Relaxed structures from a DFT study of these cases:
- MoCl5 adsorbed on a full inhibitor layer of butyltrihydroxysilane (bound by Si(nBu)(OH)3 → SiC4H11O3* + ½ H2; 5.4 per nm²) on bare W(110)
- the reaction [C4H10O3Si]H* + MoCl5 → [C4H10O3Si]MoCl4* + HCl at a full inhibitor layer of butyltrihydroxysilane (bound by Si(nBu)(OH)3 → SiC4H11O3* + ½ H2; 5.4 per nm²) on bare W(110)
- the reaction MoCl5 → MoCl4* + Cl* at a full inhibitor layer of butyltrihydroxysilane (bound by Si(nBu)(OH)3 → SiC4H11O3* + ½ H2; 5.4 per nm²) on bare W(110)
- MoCl5 adsorbed on a full inhibitor layer of butyltrihydroxysilane (bound by Si(nBu)(OH)3 → SiC4H11O3* + ½ H2; 5.4 per nm²), less one molecule per cell, on bare W(110)
- the reaction [C4H10O3Si]H* + MoCl5 → [C4H10O3Si]MoCl4* + HCl at a full inhibitor layer of butyltrihydroxysilane (bound by Si(nBu)(OH)3 → SiC4H11O3* + ½ H2; 5.4 per nm²), less one molecule per cell, on bare W(110)

They can include metastable forms and reference structures, such as a clean host or a free molecule. Learned potentials proposed many of the starting structures, and made any amorphous part.

A slab (C28Cl5H77MoO21Si7W84, net moment 2.2 μB), relaxed in r2SCAN+rVV10 with the first 42 atoms held:
223
Lattice="12.9382 0 0 -5.9863 11.47 0 0 0 30" pbc="T T F"
W 3.862 0.273 6
W 11.586 0.819 6
W 6.373 1.365 6
W 1.159 1.912 6
W 8.883 2.458 6
W 3.669 3.004 6
W -1.545 3.55 6
W 6.179 4.096 6
W 0.965 4.643 6
W 8.69 5.189 6
W 3.476 5.735 6
W -1.738 6.281 6
W 5.986 6.827 6
W 0.772 7.374 6
W 8.497 7.92 6
W 3.283 8.466 6
W -1.931 9.012 6
W 5.793 9.558 6
W 0.579 10.104 6
W -4.635 10.651 6
W 3.09 11.197 6
W 0 0 8.235
W 7.724 0.546 8.235
W 2.51 1.092 8.235
W 10.235 1.639 8.235
W 5.021 2.185 8.235
W -0.193 2.731 8.235
W 7.531 3.277 8.235
W 2.317 3.823 8.235
W 10.042 4.37 8.235
W 4.828 4.916 8.235
W -0.386 5.462 8.235
W 7.338 6.008 8.235
W 2.124 6.554 8.235
W -3.09 7.101 8.235
W 4.635 7.647 8.235
W -0.579 8.193 8.235
W 7.145 8.739 8.235
W 1.931 9.285 8.235
W -3.283 9.832 8.235
W 4.441 10.378 8.235
W -0.772 10.924 8.235
W 11.585 0.808 10.446
W 1.166 1.926 10.449
W 3.276 8.474 10.446
W 3.848 0.251 10.473
W 6.388 1.365 10.466
W 8.894 2.467 10.467
W 3.676 2.999 10.451
W -1.538 3.554 10.469
W 6.191 4.1 10.471
W 0.975 4.662 10.453
W 8.695 5.183 10.476
W 3.48 5.738 10.464
W -1.744 6.285 10.482
W 5.988 6.826 10.465
W 0.762 7.379 10.474
W 8.501 7.923 10.499
W -1.944 9 10.486
W 5.782 9.546 10.454
W 0.567 10.103 10.469
W -4.636 10.642 10.472
W 3.09 11.204 10.483
W 12.926 0.02 12.573
W 7.766 0.566 12.633
W 2.501 1.089 12.639
W 5.043 2.142 12.596
W -0.167 2.718 12.554
W 4.834 4.888 12.63
W 2.147 6.568 12.635
W -0.772 10.887 12.643
W 10.292 1.672 12.711
W 7.53 3.307 12.719
W 2.324 3.81 12.663
W 10.067 4.368 12.67
W -0.341 5.444 12.674
W 7.279 6.02 12.693
W -3.112 7.097 12.708
W 4.611 7.655 12.681
W -0.613 8.164 12.683
W 7.105 8.791 12.655
W 1.902 9.278 12.683
W 4.427 10.411 12.653
W -3.327 9.84 12.812
O 7.074 6.211 14.749
O 4.632 7.556 14.711
O 1.845 9.335 14.706
O 10.379 1.744 14.805
O 5.091 1.997 14.832
O 7.329 3.248 14.81
O 2.331 3.851 14.814
O 0.009 5.276 14.817
O -3.472 9.969 14.845
O 2.659 1.202 14.88
O 10.183 4.288 14.889
O 4.855 4.599 14.886
O 2.263 6.511 14.877
H 8.455 6.687 14.928
O 6.949 8.773 14.899
O 4.134 10.531 14.89
O -0.493 10.84 14.879
O 7.985 0.705 14.984
H 7.738 1.682 15.039
H 3.894 4.321 14.999
O -3.459 6.795 15.012
O -0.547 8.316 14.998
H 3.435 9.835 15.029
H 4.161 1.738 15.074
H 2.244 2.077 15.084
H 10.245 3.302 15.096
H 3.185 6.856 15.071
H -0.101 0.301 15.171
H 5.649 0.28 15.19
H 7.862 8.947 15.21
H -1.474 8.426 15.275
Si 5.858 3.367 15.447
Si 1.542 5.124 15.447
Si 6.102 7.378 15.37
Si 9.587 0.531 15.503
H -0.618 5.65 15.506
Si 0.456 9.588 15.477
Si -3.782 11.269 15.759
Si 9.889 5.502 15.971
C 0.425 0.164 16.136
H 6.882 10.788 16.619
H 0.964 2.222 16.671
O -1.607 5.877 16.658
H -0.73 1.86 16.826
H 7.681 5.271 16.873
C 0.267 1.435 16.994
H 3.583 2.879 17
O -2.782 11.381 17.031
H 8.68 3.908 17.246
C 8.669 5.005 17.248
C 5.887 7.149 17.182
C 9.818 0.396 17.336
C 5.712 3.208 17.276
C 1.329 4.997 17.272
H 5.459 6.142 17.298
H -1.62 6.657 17.26
C 0.81 9.733 17.281
H 10.852 0.038 17.433
H 0.34 4.545 17.41
H 1.875 9.485 17.383
H 6.062 2.199 17.527
H 4.005 8.201 17.456
H -2.617 10.565 17.536
H 7.08 0.385 17.594
C 4.253 3.375 17.715
H 2.031 4.261 17.661
H 4.008 4.444 17.674
H 0.663 6.993 17.747
H 6.86 7.118 17.677
H 3.224 11.027 17.691
H 6.353 3.894 17.821
H 0.28 8.932 17.796
H 5.424 9.167 17.788
H 10.257 2.431 17.94
C 5.004 8.163 17.911
H -0.546 11.31 17.901
H 2.381 6.759 17.972
C 0.506 11.036 18.023
C 1.406 6.274 18.105
H 8.595 1.956 18.226
Cl -2.033 8.499 18.213
C 9.629 1.595 18.272
C 0.466 1.174 18.485
H 1.484 0.819 18.666
C 8.858 5.517 18.681
H 8.858 6.612 18.685
H 12.755 0.344 18.777
Cl 7.87 9.251 18.764
H 4.18 1.762 19.11
H -0.793 2.831 19.107
C 3.93 2.826 19.098
H 9.839 5.221 19.069
H 2.848 2.868 19.245
H 0.92 3.166 19.228
H 6.789 5.336 19.2
C 0.173 2.386 19.355
C 4.896 7.845 19.403
H 7.74 3.903 19.517
H 4.195 7.012 19.542
C 0.832 10.891 19.506
C 7.753 4.996 19.592
C 1.167 6.007 19.587
H 1.847 10.491 19.596
H 11.01 0.851 19.727
C 9.99 1.239 19.716
H 0.19 5.524 19.708
H 7.228 1.529 19.827
H 5.867 7.491 19.761
H 3.559 9.49 19.849
H 1.913 5.283 19.941
H 0.174 10.13 19.932
H 9.36 0.409 20.042
H 0.426 7.956 20.128
H 5.697 3.443 20.203
C 4.614 3.555 20.243
H 4.389 4.626 20.22
C 4.481 9.047 20.232
H 5.261 9.811 20.2
C 6.695 0.705 20.307
H 2.174 7.782 20.315
Mo -3.392 8.945 20.328
H 5.655 1.004 20.413
H 0.155 2.12 20.413
H 10.394 3.279 20.366
C 1.218 7.27 20.428
Cl -2.495 11.001 20.573
C 9.868 2.385 20.709
H 8.828 2.66 20.882
C 7.859 5.406 21.049
H 4.28 3.164 21.205
H 7.787 6.489 21.17
H 7.106 0.587 21.312
Cl -2.161 7.257 21.278
H 4.317 8.784 21.278
H 8.806 5.094 21.49
H 1.074 7.052 21.487
H 7.048 4.963 21.632
H 10.295 2.105 21.674
Cl 8.071 9.145 22.096

A slab (C28Cl5H77MoO21Si7W84, net moment 2.1 μB), relaxed in r2SCAN+rVV10 with the first 42 atoms held:
223
Lattice="12.9382 0 0 -5.9863 11.47 0 0 0 30" pbc="T T F"
W 3.862 0.273 6
W 11.586 0.819 6
W 6.373 1.365 6
W 1.159 1.912 6
W 8.883 2.458 6
W 3.669 3.004 6
W -1.545 3.55 6
W 6.179 4.096 6
W 0.965 4.643 6
W 8.69 5.189 6
W 3.476 5.735 6
W -1.738 6.281 6
W 5.986 6.827 6
W 0.772 7.374 6
W 8.497 7.92 6
W 3.283 8.466 6
W -1.931 9.012 6
W 5.793 9.558 6
W 0.579 10.104 6
W -4.635 10.651 6
W 3.09 11.197 6
W 0 0 8.235
W 7.724 0.546 8.235
W 2.51 1.092 8.235
W 10.235 1.639 8.235
W 5.021 2.185 8.235
W -0.193 2.731 8.235
W 7.531 3.277 8.235
W 2.317 3.823 8.235
W 10.042 4.37 8.235
W 4.828 4.916 8.235
W -0.386 5.462 8.235
W 7.338 6.008 8.235
W 2.124 6.554 8.235
W -3.09 7.101 8.235
W 4.635 7.647 8.235
W -0.579 8.193 8.235
W 7.145 8.739 8.235
W 1.931 9.285 8.235
W -3.283 9.832 8.235
W 4.441 10.378 8.235
W -0.772 10.924 8.235
W 11.583 0.807 10.445
W 1.165 1.928 10.447
W 3.848 0.254 10.471
W 6.386 1.365 10.468
W 8.893 2.465 10.468
W 3.677 3.001 10.453
W -1.538 3.554 10.468
W 6.191 4.1 10.472
W 0.976 4.663 10.452
W 8.695 5.182 10.476
W 3.482 5.74 10.468
W -1.744 6.285 10.48
W 5.988 6.826 10.469
W 0.766 7.38 10.475
W 8.501 7.922 10.496
W 3.275 8.473 10.452
W -1.944 9.001 10.483
W 5.78 9.543 10.451
W 0.569 10.102 10.472
W -4.636 10.643 10.469
W 3.087 11.202 10.483
W 12.923 0.021 12.564
W 7.762 0.563 12.636
W 2.494 1.095 12.636
W 5.043 2.144 12.6
W -0.168 2.718 12.551
W 4.838 4.889 12.636
W 2.154 6.572 12.643
W 7.112 8.791 12.648
W 4.424 10.403 12.648
W -0.774 10.893 12.642
W 10.293 1.669 12.71
W 7.533 3.306 12.718
W 2.324 3.815 12.661
W 10.072 4.363 12.669
W -0.339 5.443 12.669
W 7.283 6.018 12.694
W -3.113 7.092 12.703
W 4.618 7.651 12.698
W -0.618 8.166 12.675
W 1.893 9.277 12.703
W -3.323 9.847 12.802
O 4.669 7.559 14.741
O 1.806 9.337 14.746
O 10.381 1.725 14.811
O 7.34 3.244 14.813
O 2.318 3.84 14.814
O 0.013 5.299 14.815
O 7.093 6.21 14.762
O -3.447 9.996 14.836
O 2.63 1.235 14.857
O 5.093 2.003 14.853
O 10.224 4.281 14.893
O 4.865 4.602 14.905
O 2.273 6.502 14.909
H 8.45 6.655 14.926
O 6.995 8.783 14.873
O 4.14 10.508 14.861
O -0.515 10.833 14.874
O 7.977 0.698 14.968
H 7.741 1.678 15.028
H 3.908 4.32 15.011
O -3.456 6.771 15.003
O -0.607 8.296 14.955
H 3.475 9.795 15.034
H 4.16 1.764 15.091
H 2.236 2.122 15.07
H 10.267 3.296 15.101
H 3.196 6.832 15.101
H 5.615 0.266 15.208
H -1.539 8.41 15.217
H 7.91 8.967 15.177
H -0.029 0.596 15.386
Si 6.151 7.403 15.38
Si 9.579 0.503 15.476
Si 5.875 3.372 15.46
Si 1.537 5.113 15.455
H -0.604 5.707 15.492
Si 0.391 9.554 15.478
Si -3.745 11.299 15.75
Si 9.91 5.494 15.97
C 0.477 0.124 16.248
H 6.88 10.667 16.433
O -1.594 5.934 16.65
O 3.307 0.027 16.964
H 3.634 2.907 17.052
H 8.625 3.865 17.144
H 7.767 5.371 17.076
H -1.671 6.73 17.214
C 6.029 7.222 17.211
C 9.807 0.281 17.293
C 5.764 3.226 17.297
C 1.316 4.885 17.271
C 8.747 4.945 17.286
H 4.086 8.207 17.336
C 0.564 9.592 17.315
H 0.354 4.366 17.361
H 5.774 6.16 17.352
H 4.84 11.348 17.353
C 0.411 1.022 17.5
H -0.527 1.588 17.518
H 1.214 1.773 17.494
H 6.114 2.216 17.549
H 1.536 9.122 17.522
H -2.578 10.724 17.547
H 7.113 0.208 17.576
H 2.055 4.152 17.59
H 3.184 10.915 17.61
H 4.072 4.476 17.71
H 7.008 7.354 17.688
H -0.185 8.919 17.747
C 4.313 3.406 17.755
H 6.419 3.914 17.829
H 10.343 2.262 17.986
H 2.176 6.743 17.994
C 4.986 8.065 17.952
Cl -2.836 8.582 17.961
H -0.537 11.329 17.996
H 0.431 6.673 18.106
H 5.39 9.066 18.139
C 0.48 10.933 18.056
C 1.339 6.077 18.231
C 9.689 1.434 18.29
H 8.671 1.841 18.295
C 9.164 5.246 18.732
H -4.577 10.99 18.65
C 0.533 0.163 18.751
H 9.344 6.317 18.844
H 6.635 10.941 18.777
H 10.117 4.755 18.957
H 4.172 1.783 19.131
C 3.999 2.863 19.144
H 4.097 6.463 19.054
H 2.927 2.988 19.325
C 4.599 7.411 19.275
H 0.621 3.623 19.541
H 7.167 5.312 19.515
H 1.915 10.388 19.538
C 0.891 10.771 19.515
H 11.056 0.481 19.619
H 7.929 3.738 19.618
C 10.083 0.967 19.69
C 8.115 4.811 19.744
C 1.444 5.626 19.69
H 2.758 8.485 19.655
H -0.588 4.876 19.815
H 5.509 7.148 19.82
H 7.34 1.393 19.865
H 2.451 5.237 19.872
H 9.389 0.188 20.011
H 0.273 9.991 19.97
C 0.621 0.931 20.057
H 1.552 1.496 20.115
C 0.426 4.558 20.066
C 3.711 8.279 20.147
H -0.203 1.636 20.17
H 5.848 3.328 20.187
Cl 7.644 8.517 20.187
C 6.789 0.576 20.336
C 4.778 3.512 20.277
H 4.631 4.595 20.296
H 1.33 6.497 20.338
H 10.768 2.895 20.413
H 4.196 9.235 20.361
Cl -2.39 10.941 20.367
H 5.757 0.901 20.451
Mo -3.048 8.793 20.526
Cl -1.305 7.328 20.603
C 10.134 2.065 20.737
H 0.601 0.25 20.911
H 9.143 2.466 20.946
H 0.453 4.345 21.136
H 3.49 7.797 21.101
H 4.458 3.116 21.242
C 8.503 5.102 21.187
H 7.201 0.433 21.337
H 9.5 4.725 21.419
H 8.502 6.173 21.391
H 10.54 1.689 21.678
H 7.799 4.644 21.885
Cl -3.291 8.846 22.814

A slab (C28H77O21Si7W84), relaxed in r2SCAN+rVV10 with the first 42 atoms held:
217
Lattice="12.9382 0 0 -5.9863 11.47 0 0 0 30" pbc="T T F"
W 3.862 0.273 6
W 11.586 0.819 6
W 6.373 1.365 6
W 1.159 1.912 6
W 8.883 2.458 6
W 3.669 3.004 6
W -1.545 3.55 6
W 6.179 4.096 6
W 0.965 4.643 6
W 8.69 5.189 6
W 3.476 5.735 6
W -1.738 6.281 6
W 5.986 6.827 6
W 0.772 7.374 6
W 8.497 7.92 6
W 3.283 8.466 6
W -1.931 9.012 6
W 5.793 9.558 6
W 0.579 10.104 6
W -4.635 10.651 6
W 3.09 11.197 6
W 0 0 8.235
W 7.724 0.546 8.235
W 2.51 1.092 8.235
W 10.235 1.639 8.235
W 5.021 2.185 8.235
W -0.193 2.731 8.235
W 7.531 3.277 8.235
W 2.317 3.823 8.235
W 10.042 4.37 8.235
W 4.828 4.916 8.235
W -0.386 5.462 8.235
W 7.338 6.008 8.235
W 2.124 6.554 8.235
W -3.09 7.101 8.235
W 4.635 7.647 8.235
W -0.579 8.193 8.235
W 7.145 8.739 8.235
W 1.931 9.285 8.235
W -3.283 9.832 8.235
W 4.441 10.378 8.235
W -0.772 10.924 8.235
W 3.85 0.259 10.469
W 11.587 0.809 10.453
W 6.385 1.37 10.467
W 1.168 1.921 10.457
W 8.897 2.467 10.471
W 3.678 2.999 10.458
W -1.537 3.549 10.474
W 6.197 4.107 10.474
W 0.975 4.657 10.46
W 8.697 5.183 10.478
W 3.479 5.74 10.463
W -1.738 6.276 10.472
W 5.987 6.824 10.472
W 0.762 7.379 10.471
W 8.488 7.913 10.485
W 3.27 8.475 10.455
W -1.943 9.002 10.481
W 5.776 9.546 10.457
W 0.57 10.107 10.468
W -4.639 10.642 10.471
W 3.091 11.207 10.486
W 12.928 0.015 12.586
W 7.75 0.567 12.628
W 5.047 2.143 12.603
W -0.162 2.709 12.571
W 4.839 4.895 12.623
W 2.139 6.562 12.637
W -0.61 8.164 12.644
W 7.091 8.77 12.647
W -0.776 10.899 12.637
W 2.517 1.066 12.65
W 10.288 1.696 12.73
W 7.538 3.312 12.707
W 2.338 3.787 12.657
W 10.056 4.396 12.668
W -0.331 5.424 12.676
W -3.13 7.102 12.661
W 4.604 7.657 12.684
W 1.888 9.281 12.689
W -3.321 9.835 12.727
W 4.417 10.416 12.656
W 7.292 6.02 12.759
O 4.621 7.534 14.728
O 10.283 1.789 14.826
O 7.374 3.251 14.819
O 2.45 3.795 14.844
O 7.036 6.105 14.799
O 1.816 9.332 14.785
O 5.145 2.041 14.944
H 3.87 4.247 14.93
O 4.826 4.621 14.853
O 2.287 6.512 14.851
O -3.337 7.123 14.914
O 6.919 8.73 14.895
O -3.445 9.789 14.939
O 4.091 10.53 14.908
O -0.538 10.893 14.911
O 7.896 0.711 14.955
O 2.715 1.087 14.983
H 7.677 1.704 14.995
O 10.045 4.525 14.973
O 0.109 5.046 14.951
H 3.222 6.875 15.018
O -0.707 8.414 15.043
H -1.584 8.852 14.961
H 3.375 9.841 15.025
H 6.677 11.418 15.015
H 5.685 0.345 15.13
H 2.264 1.951 15.135
H 4.219 1.793 15.171
H 9.995 3.574 15.236
H -3.385 8.071 15.189
H 7.834 8.915 15.172
Si 9.5 0.536 15.438
Si 5.902 3.476 15.42
Si 1.684 5.09 15.445
Si 6.108 7.312 15.354
Si 0.405 9.627 15.466
H -0.546 5.42 15.604
Si -3.885 11.146 15.71
H 0.375 2.234 15.863
Si -2.989 5.864 15.923
C 0.293 0.056 15.959
H -1.126 7.085 16.049
C 0.011 1.449 16.542
O -1.476 6.265 16.472
H 11.87 1.605 16.556
H 6.806 10.763 16.61
H 4.953 9.296 16.947
C 5.764 7.302 17.195
O -3.152 11.007 17.184
C 9.589 0.451 17.293
C 5.862 3.622 17.274
C 1.965 5.11 17.281
H 7.951 5.409 17.279
H 4.881 6.65 17.273
C 0.516 9.697 17.323
H 3.058 5.226 17.354
H 3.755 3.136 17.494
H 5.797 4.689 17.51
C 8.984 5.693 17.475
H 10.597 0.116 17.566
H 6.769 0.351 17.603
H 1.534 9.428 17.628
H 2.934 11.122 17.634
H -0.891 11.289 17.588
H 8.282 2.12 17.695
H 9.976 2.527 17.719
H 6.811 3.288 17.701
H 1.765 4.113 17.684
C 5.39 8.688 17.745
H -0.131 8.9 17.712
H 6.533 6.836 17.809
H 1.538 7.164 17.765
H 8.548 7.795 17.824
H 2.529 0.144 17.862
H 4.833 1.81 17.855
H 1.622 1.944 17.906
C 0.108 11.031 17.949
C 0.556 1.681 17.951
C 9.26 1.751 18.019
C 4.711 2.89 17.972
H 9.441 4.862 18.028
H -0.325 3.667 18.072
H 0.223 6.073 18.135
H 6.305 9.207 18.059
C 1.312 6.169 18.164
C 9.085 6.974 18.32
H -2.807 7.297 18.377
H 0.488 0.749 18.53
H 3.482 8.174 18.569
C -0.209 2.773 18.691
H -1.207 2.421 18.947
C 4.41 8.645 18.917
H 4.145 9.67 19.202
C 9.259 1.61 19.537
C 4.636 3.232 19.456
C 0.084 11.007 19.477
H 0.285 3.068 19.62
H 4.49 4.313 19.566
C 1.788 6.085 19.61
H 2.88 6.165 19.632
H 7.507 6.492 19.707
C 8.553 6.813 19.739
H -0.965 9.118 19.727
H -2.019 10.522 19.687
H 8.475 0.903 19.823
H 2.552 2.756 19.801
H 5.975 0.563 19.851
H 10.204 1.153 19.857
H 5.607 3.01 19.914
H 8.134 3.425 19.928
H 5.165 6.863 19.907
H 1.045 10.633 19.851
H 1.551 5.091 20.005
H 8.186 8.929 20.05
C -1.05 10.16 20.04
H 3.653 1.405 20.089
H 9.879 3.622 20.058
C 4.931 7.905 20.14
H 1.415 8.155 20.134
C 3.534 2.487 20.194
H 9.102 6.003 20.232
C 9.053 2.934 20.259
H 0.083 7.067 20.52
C 1.173 7.154 20.501
H 5.845 8.371 20.517
C 8.685 8.094 20.551
H -3.203 8.37 20.673
H 4.197 7.905 20.948
H -1.057 10.174 21.132
H 3.536 2.717 21.262
H 8.99 2.802 21.341
H 1.53 7.08 21.53
H 8.248 7.989 21.546

A slab (C28Cl5H77MoO21Si7W84, net moment 2.6 μB), relaxed in r2SCAN+rVV10 with the first 42 atoms held:
223
Lattice="12.9382 0 0 -5.9863 11.47 0 0 0 30" pbc="T T F"
W 3.862 0.273 6
W 11.586 0.819 6
W 6.373 1.365 6
W 1.159 1.912 6
W 8.883 2.458 6
W 3.669 3.004 6
W -1.545 3.55 6
W 6.179 4.096 6
W 0.965 4.643 6
W 8.69 5.189 6
W 3.476 5.735 6
W -1.738 6.281 6
W 5.986 6.827 6
W 0.772 7.374 6
W 8.497 7.92 6
W 3.283 8.466 6
W -1.931 9.012 6
W 5.793 9.558 6
W 0.579 10.104 6
W -4.635 10.651 6
W 3.09 11.197 6
W 0 0 8.235
W 7.724 0.546 8.235
W 2.51 1.092 8.235
W 10.235 1.639 8.235
W 5.021 2.185 8.235
W -0.193 2.731 8.235
W 7.531 3.277 8.235
W 2.317 3.823 8.235
W 10.042 4.37 8.235
W 4.828 4.916 8.235
W -0.386 5.462 8.235
W 7.338 6.008 8.235
W 2.124 6.554 8.235
W -3.09 7.101 8.235
W 4.635 7.647 8.235
W -0.579 8.193 8.235
W 7.145 8.739 8.235
W 1.931 9.285 8.235
W -3.283 9.832 8.235
W 4.441 10.378 8.235
W -0.772 10.924 8.235
W 11.587 0.809 10.443
W 3.275 8.476 10.432
W 5.786 9.549 10.448
W 3.847 0.251 10.482
W 6.384 1.367 10.469
W 1.17 1.927 10.457
W 8.893 2.469 10.463
W 3.676 2.997 10.458
W -1.533 3.555 10.473
W 6.191 4.097 10.471
W 0.975 4.658 10.462
W 8.697 5.186 10.478
W 3.482 5.73 10.456
W -1.74 6.283 10.487
W 5.993 6.826 10.46
W 0.754 7.377 10.466
W 8.502 7.925 10.502
W -1.948 8.997 10.489
W 0.56 10.105 10.465
W -4.636 10.64 10.476
W 3.089 11.209 10.475
W 12.922 0.013 12.571
W 7.755 0.568 12.625
W 2.505 1.094 12.648
W 5.044 2.141 12.612
W -0.158 2.716 12.57
W 4.837 4.881 12.627
W 2.146 6.569 12.611
W 4.613 7.663 12.641
W 1.9 9.282 12.647
W 4.424 10.419 12.643
W 10.282 1.675 12.704
W 7.528 3.308 12.722
W 2.332 3.813 12.69
W 10.077 4.367 12.665
W -0.321 5.438 12.705
W 7.271 6.018 12.695
W -3.115 7.098 12.722
W -0.618 8.155 12.689
W 7.098 8.79 12.671
W -0.773 10.883 12.652
W -3.334 9.841 12.829
O 4.595 7.541 14.647
O 1.873 9.331 14.651
O 10.304 1.75 14.763
O 7.326 3.253 14.796
O 2.403 3.942 14.842
O 7.038 6.187 14.766
O 2.305 6.598 14.757
O -3.448 10.011 14.83
O 5.11 2.01 14.874
O 10.202 4.302 14.868
O 4.862 4.606 14.891
O 0.105 5.282 14.902
H 8.413 6.689 14.908
O -3.496 6.771 14.911
H 3.24 6.969 14.948
O 6.856 8.727 14.888
O 4.093 10.536 14.854
O -0.465 10.813 14.93
O 7.946 0.701 14.974
O 2.677 1.192 14.952
H 7.708 1.681 15.024
H 3.883 4.322 14.99
O -0.484 8.298 14.987
H 3.363 9.854 14.963
H 4.187 1.74 15.113
H 2.256 2.064 15.134
H 10.225 3.323 15.091
H 5.742 0.25 15.205
H 0.088 2.126 15.18
H 6.574 11.224 15.247
Si 6.028 7.324 15.39
H -1.379 8.347 15.367
H 7.696 8.881 15.366
Si 9.551 0.529 15.487
Si 5.867 3.396 15.474
Si 1.659 5.252 15.482
Si 0.515 9.559 15.49
H -0.553 5.702 15.558
Si -3.925 11.26 15.721
Si 9.917 5.546 15.929
C 0.275 0.165 16.034
C -0.005 1.669 16.185
H 11.887 1.816 16.45
O -1.581 6.023 16.516
H 0.622 3.529 16.891
H 6.961 11.088 16.949
H 1.899 2.354 17.026
H 4.252 8.837 17.029
H 4.751 6.327 17.11
H -1.59 6.8 17.142
C 0.819 2.493 17.165
H 8.647 3.96 17.168
H 7.875 5.527 17.192
C 5.532 7.1 17.157
C 1.071 9.681 17.244
H 2.163 9.655 17.172
O -3.158 11.133 17.182
H 10.909 0.025 17.314
C 9.867 0.373 17.297
C 5.955 3.294 17.313
C 8.838 5.03 17.313
C 1.917 5.473 17.315
H 2.659 6.279 17.397
Cl 8.339 8.322 17.413
H 6.477 2.345 17.507
H 6.952 0.332 17.569
H 6.654 4.061 17.641
H 3.066 0.422 17.746
H 2.424 4.571 17.666
C 4.958 8.397 17.744
H 3.326 10.972 17.653
H 6.319 6.713 17.801
H 0.803 8.759 17.759
H 3.941 2.678 17.929
H 5.775 9.112 17.863
H 10.207 2.412 17.982
H 0.318 6.745 18.027
H 4.299 4.39 18.129
Cl -1.563 8.5 18.144
H -0.476 10.936 18.081
C 0.615 10.888 18.066
C 4.728 3.389 18.221
H -0.039 5.045 18.153
C 9.719 1.492 18.329
C 0.761 5.779 18.275
H 8.662 1.743 18.479
C 0.488 2.343 18.637
C 9.37 5.275 18.735
H -0.546 2.64 18.825
H 10.299 4.713 18.889
H 9.622 6.328 18.878
H 3.292 7.736 18.946
H 0.624 1.325 18.996
Mo -3.515 9.696 19.03
C 4.262 8.223 19.094
H 1.128 2.993 19.235
H 11.399 0.813 19.464
H 7.395 5.384 19.534
H 4.042 9.22 19.492
C 1.148 10.883 19.499
H 2.239 10.898 19.458
C 10.352 1.053 19.649
H 8.108 3.783 19.597
Cl 7.276 10.517 19.641
C 5.107 3.152 19.682
C 1.168 5.8 19.744
H 5.443 2.117 19.793
C 8.325 4.845 19.758
H 5.197 6.398 19.82
Cl 3.576 0.142 19.911
H 5.964 3.786 19.919
H 1.882 6.611 19.923
H 1.015 8.754 19.934
H 9.901 0.109 19.967
H 6.834 0.348 19.983
H 1.7 4.876 19.985
C 5.078 7.444 20.117
H 6.073 7.88 20.237
H 3.091 2.869 20.436
H -0.614 6.851 20.42
C 0.717 9.71 20.369
H 10.705 3.017 20.486
H -0.362 9.688 20.515
H -0.71 5.096 20.556
C 3.987 3.448 20.665
H 3.733 4.51 20.651
C -0.039 5.954 20.66
C 10.244 2.067 20.768
Cl -3.404 8.456 20.944
H 9.203 2.271 21.03
H 4.588 7.449 21.092
C 8.688 5.084 21.215
H 8.695 6.147 21.444
H 1.191 9.781 21.35
H 9.674 4.686 21.458
H 10.752 1.711 21.666
H 4.285 3.191 21.682
H 0.26 6.014 21.707
H 7.963 4.602 21.876
